Relaxed structures: In0.3125Ga0.6875As/In0.4375Al0.5625As0.5P0.5 on In0.25Ga0.75As(001)

Each layer is strained to the substrate's lattice, and an alloy is one quasirandom cell.

Bulk In0.4375Al0.5625As0.5P0.5, strained in its (001) plane (9 Al, 8 As, 7 In and 8 P atoms), relaxed in r2SCAN+rVV10:
32
Lattice="8.1459 0 0 0 8.1459 0 0 0 11.4306" pbc="T T T"
In 8.107 0.077 0.613
Al 4.109 0.037 0.668
Al 4.148 4.033 0.711
Al 8.059 3.989 0.651
As 2.026 4.052 1.957
As 2.127 0.01 2.054
P 6.108 3.938 2.074
As 6.013 0.117 2.173
In 6.098 6.036 3.545
In 2.095 2.06 3.64
Al 6.074 2.1 3.598
In 2.051 6.079 3.596
P 8.034 2.057 4.913
P 8.132 6.093 5.027
P 4.211 2.065 5.109
As 4.094 6.092 5.23
In 8.063 0.036 6.437
Al 4.156 0.086 6.491
Al 4.109 3.993 6.526
In 8.108 4.038 6.486
P 2.131 3.947 7.836
As 2.115 0.124 7.86
P 6.023 0.02 7.974
P 6.008 4.06 7.951
Al 6.06 6.097 9.225
Al 2.026 2.102 9.3
Al 6.107 2.058 9.266
In 2.089 6.052 9.267
P 8.126 2.152 10.557
As 4.082 2.051 10.686
As 8.025 6 10.665
As 4.203 6.098 10.806

A superlattice of the two layers (13 Al, 36 As, 15 Ga, 20 In and 12 P atoms), relaxed in r2SCAN:
96
Lattice="8.1459 0 0 0 8.1459 0 0 0 34.6053" pbc="T T T"
In 0.006 0.011 0.743
In 4.07 0.058 0.783
Ga 4.068 4.041 0.85
In 0.017 4.073 0.782
As 2.115 4.044 2.349
As 6.037 4.152 2.271
As 6.123 8.067 2.332
As 2.027 0.03 2.396
Ga 2.054 6.102 3.735
Ga 6.097 6.096 3.73
Ga 2.045 2.046 3.8
In 6.112 2.053 3.787
As 4.089 6.111 5.138
As 8.133 6.098 5.118
As 0.093 2.044 5.27
As 3.989 2.034 5.271
Ga 0 4.113 6.577
Ga 4.074 4.11 6.572
Ga 0 8.103 6.581
Ga 4.075 8.108 6.577
As 2.04 4.176 7.918
As 2.049 8.041 7.936
As 6.107 4.077 7.975
As 6.095 8.144 7.994
In 2.054 2.046 9.4
Ga 6.09 2.05 9.4
Ga 2.053 6.097 9.383
Ga 6.094 6.099 9.387
As 0.015 6.11 10.715
As 8.049 2.024 10.841
As 4.059 6.036 10.792
As 4.166 2.119 10.919
Ga 4.074 4.122 12.323
In 0.011 4.112 12.363
In 0.017 8.094 12.384
In 4.064 8.105 12.38
As 6 4.193 13.798
As 2.155 4.083 13.862
As 6.112 8.017 13.943
As 2.042 8.134 14.022
Ga 2.082 2.084 15.316
In 6.075 2.074 15.291
Ga 2.075 6.056 15.358
Ga 6.074 6.059 15.351
As 0.091 2.163 16.717
As 8.13 5.969 16.698
As 3.99 2.041 16.837
As 4.091 6.083 16.806
In 8.139 8.143 18.148
Al 4.11 4.058 18.217
Al 8.106 4.053 18.229
Al 4.072 8.138 18.169
As 2.046 4.084 19.534
As 6.002 0.098 19.644
P 6.094 3.963 19.558
As 2.137 8.128 19.608
Al 6.069 2.099 21.064
In 6.081 6.041 21.052
In 2.096 2.053 21.153
In 2.068 6.085 21.173
P 8.02 2.055 22.396
P 8.113 6.092 22.536
P 4.222 2.064 22.6
As 4.115 6.092 22.77
In 8.055 0.04 23.928
Al 4.162 0.096 23.989
Al 4.114 3.982 24.028
In 8.1 4.031 23.98
As 2.114 0.127 25.339
P 2.128 3.946 25.323
P 6.007 4.056 25.446
P 6.021 0.023 25.463
Al 6.106 2.053 26.743
In 2.092 6.057 26.75
Al 6.058 6.101 26.702
Al 2.027 2.099 26.778
P 8.121 2.14 28.015
As 8.02 6.013 28.134
As 4.087 2.048 28.155
As 4.209 6.103 28.287
In 8.094 0.085 29.524
Al 8.047 3.983 29.51
Al 4.114 0.046 29.575
Al 4.16 4.028 29.602
As 2.008 4.036 30.783
As 2.125 0.032 30.943
P 6.128 3.932 30.96
As 6.005 0.136 31.1
In 6.119 6.029 32.425
In 2.02 6.054 32.401
In 2.071 2.096 32.51
Al 6.086 2.128 32.526
P 8.053 2.06 33.852
P 0.014 6.1 33.895
P 4.172 2.181 33.971
As 4.05 5.991 34.004
